Relaxed structures: Co3GaC

In Co3GaC, one Ga atom in 7 was replaced by Al, Si or Ge. All runs used one cell of 35 atoms, in which the atoms and the lattice relaxed.

Al substituting for Ga in Co3GaC (Pm-3m), 1 in 7, relaxed in r2SCAN:
{"group": "R-3", "cell": {"a": 13.821, "c": 6.398}, "sites": [["Al", "3a", 0, 0, 0], ["C", "3b", 0, 0, 0.5], ["C", "18f", 0.0476, 0.2381, 0.1667], ["Co", "9e", 0, 0.5, 0], ["Co", "18f", 0.0238, 0.1187, 0.3324], ["Co", "18f", 0.0238, 0.619, 0.3333], ["Co", "18f", 0.0712, 0.8576, 0.9999], ["Ga", "18f", 0.0475, 0.2378, 0.6671]]}

Al substituting for Ga in Co3GaC (Pm-3m), 1 in 7, relaxed in PBEsol:
{"group": "R-3", "cell": {"a": 13.789, "c": 6.383}, "sites": [["Al", "3a", 0, 0, 0], ["C", "3b", 0, 0, 0.5], ["C", "18f", 0.0476, 0.238, 0.1667], ["Co", "9e", 0, 0.5, 0], ["Co", "18f", 0.0239, 0.1188, 0.3327], ["Co", "18f", 0.0239, 0.6191, 0.333], ["Co", "18f", 0.0714, 0.8574, 0.9998], ["Ga", "18f", 0.0476, 0.2379, 0.6671]]}

Al substituting for Ga in Co3GaC (Pm-3m), 1 in 7, relaxed in HSE06:
{"group": "R-3", "cell": {"a": 13.732, "c": 6.357}, "sites": [["Al", "3a", 0, 0, 0], ["C", "3b", 0, 0, 0.5], ["C", "18f", 0.0476, 0.2381, 0.1667], ["Co", "9e", 0, 0.5, 0], ["Co", "18f", 0.0237, 0.6188, 0.3337], ["Co", "18f", 0.0238, 0.1187, 0.3324], ["Co", "18f", 0.0711, 0.8577, 0.0001], ["Ga", "18f", 0.0475, 0.2378, 0.6672]]}

Si substituting for Ga in Co3GaC (Pm-3m), 1 in 7, relaxed in r2SCAN:
35
Lattice="3.6638 -3.651 -3.6965 -3.7064 -0.0279 -7.4078 7.4206 3.734 0.0101" pbc="T T T"
Si 7.367 0.058 -11.084
Co 3.68 -1.634 -9.289
Co 5.861 0.05 -9.319
C 1.822 -1.874 -9.237
Co -0.064 -1.606 -9.179
C 5.533 1.883 -9.237
Co 1.818 -1.888 -7.4
Co 5.508 -1.794 -7.386
Ga 3.674 0.019 -7.423
Co 1.931 1.89 -7.411
Co 5.446 1.887 -7.377
Ga -0.058 0.02 -7.333
Ga 7.369 0.053 -7.305
Co 3.669 -1.55 -5.565
Co -2.272 -0.03 -5.627
Co 1.67 0.027 -5.574
C 1.828 -1.84 -5.549
C 5.498 -1.815 -5.533
Co 5.686 0.033 -5.498
Co 3.682 1.61 -5.511
C 1.853 1.876 -5.542
C 5.521 1.898 -5.526
Co 7.385 1.904 -5.534
Co 9.624 0.089 -5.443
Ga -0.019 0.009 -3.769
Co 1.905 -1.826 -3.699
Co 5.419 -1.835 -3.665
Ga 3.677 0.041 -3.652
Ga 7.411 0.041 -3.744
Co 5.532 1.955 -3.675
Co 7.416 1.664 -1.9
Co 1.491 0.009 -1.759
Co 5.528 0.044 -1.837
Co 3.671 1.694 -1.784
C 5.53 1.934 -1.839

Si substituting for Ga in Co3GaC (Pm-3m), 1 in 7, relaxed in PBEsol:
35
Lattice="3.6611 -3.6518 -3.6844 -3.6917 -0.0189 -7.3805 7.3905 3.7141 0.0059" pbc="T T T"
Si 7.346 0.047 -11.05
Co 3.667 -1.68 -9.269
Co 5.801 0.042 -9.29
C 1.816 -1.856 -9.207
Co 1.82 0.015 -9.208
C 5.517 1.872 -9.207
Co -0.051 -1.633 -9.148
Co 1.823 -1.892 -7.373
Co 5.496 -1.802 -7.362
Ga 3.669 0.007 -7.396
Co 1.933 1.877 -7.378
Co 5.438 1.858 -7.357
Ga -0.059 0.02 -7.317
Ga 7.353 0.039 -7.298
Co -2.203 -0.019 -5.619
Co 1.694 0.022 -5.553
C 1.822 -1.833 -5.529
C 5.493 -1.817 -5.517
Co 3.661 -1.598 -5.545
Co 5.637 0.028 -5.488
Co 3.672 1.646 -5.492
C 1.841 1.866 -5.523
C 5.511 1.884 -5.511
Co 7.362 1.88 -5.518
Co 9.534 0.068 -5.425
Co 1.895 -1.81 -3.683
Co 5.404 -1.825 -3.661
Ga -0.019 0.009 -3.742
Ga 7.392 0.031 -3.723
Co 5.512 1.939 -3.667
Ga 3.664 0.042 -3.642
Co 7.385 1.681 -1.892
Co 3.668 1.734 -1.772
C 5.519 1.903 -1.833
Co 1.533 0.008 -1.748

Ge substituting for Ga in Co3GaC (Pm-3m), 1 in 7, relaxed in r2SCAN:
35
Lattice="3.6982 -3.674 -3.6681 -3.7036 0.0422 -7.3838 7.4083 3.7075 -0.0216" pbc="T T T"
Co 3.701 -1.788 -9.299
Co -0.001 -1.819 -9.174
C 1.851 -1.799 -9.223
Co 5.503 0.08 -9.024
Co 5.538 -1.796 -7.374
Co 1.881 -1.652 -7.364
Ga 0.05 0.051 -7.375
Ga 3.66 0.078 -7.369
Ga 7.367 0.05 -7.374
Co 1.934 2.227 -7.413
Co 5.477 2.175 -7.399
Co 9.217 0.049 -5.78
Co 5.543 0.052 -5.669
C 1.841 1.875 -5.589
C 5.548 1.9 -5.56
Co -0.01 -1.811 -5.529
C 1.842 -1.825 -5.517
Co 3.708 -1.829 -5.526
C 5.552 -1.808 -5.499
Co 3.683 1.895 -5.544
Co 1.853 0.018 -5.389
Co -1.839 0.028 -5.304
Ge 3.699 -3.669 -3.67
Co 1.91 -2.105 -3.678
Co 5.47 -2.133 -3.667
Ga 0.018 0.026 -3.703
Ga 3.734 -0.002 -3.705
Ga 7.342 0.024 -3.705
Co 5.514 1.733 -3.713
Co 1.888 -0.006 -2.055
C 5.543 1.878 -1.85
Co 7.393 1.899 -1.907
C 9.252 1.868 -1.858
Co 5.553 0.017 -1.85
Co 3.693 1.857 -1.783

Ge substituting for Ga in Co3GaC (Pm-3m), 1 in 7, relaxed in PBEsol:
35
Lattice="3.6842 -3.6805 -3.6767 -3.695 0.0125 -7.3768 7.3784 3.691 -0.0005" pbc="T T T"
Co 3.675 -1.828 -9.314
C 1.834 -1.826 -9.216
Co -0.013 -1.846 -9.127
Co 5.49 0.029 -9.082
Co 1.871 -1.754 -7.368
Co 5.521 -1.828 -7.367
Ga 0.008 0.013 -7.367
Ga 3.664 0.031 -7.368
Co 1.954 2.038 -7.383
Co 5.413 2.037 -7.376
Ga 7.349 0.014 -7.342
Co 9.193 0.015 -5.655
Co 3.683 -1.864 -5.556
Co 5.502 0.012 -5.57
C 1.832 -1.832 -5.522
C 5.529 -1.834 -5.514
Co 1.855 0.011 -5.489
C 1.828 1.858 -5.543
Co 3.673 1.888 -5.501
C 5.524 1.856 -5.536
Co 7.367 1.858 -5.53
Co -1.837 0.008 -5.401
Co 1.943 -2.012 -3.682
Co 5.403 -2.017 -3.674
Ga 0.008 0.009 -3.715
Ga 3.693 -0.008 -3.69
Ga 7.349 0.01 -3.692
Ge 11.057 0.011 -3.679
Co 5.486 1.776 -3.689
Co 1.866 -0.005 -1.977
Co 7.37 1.869 -1.93
Co 5.527 0.005 -1.841
C 5.522 1.849 -1.842
C 9.215 1.851 -1.84
Co 3.681 1.85 -1.743
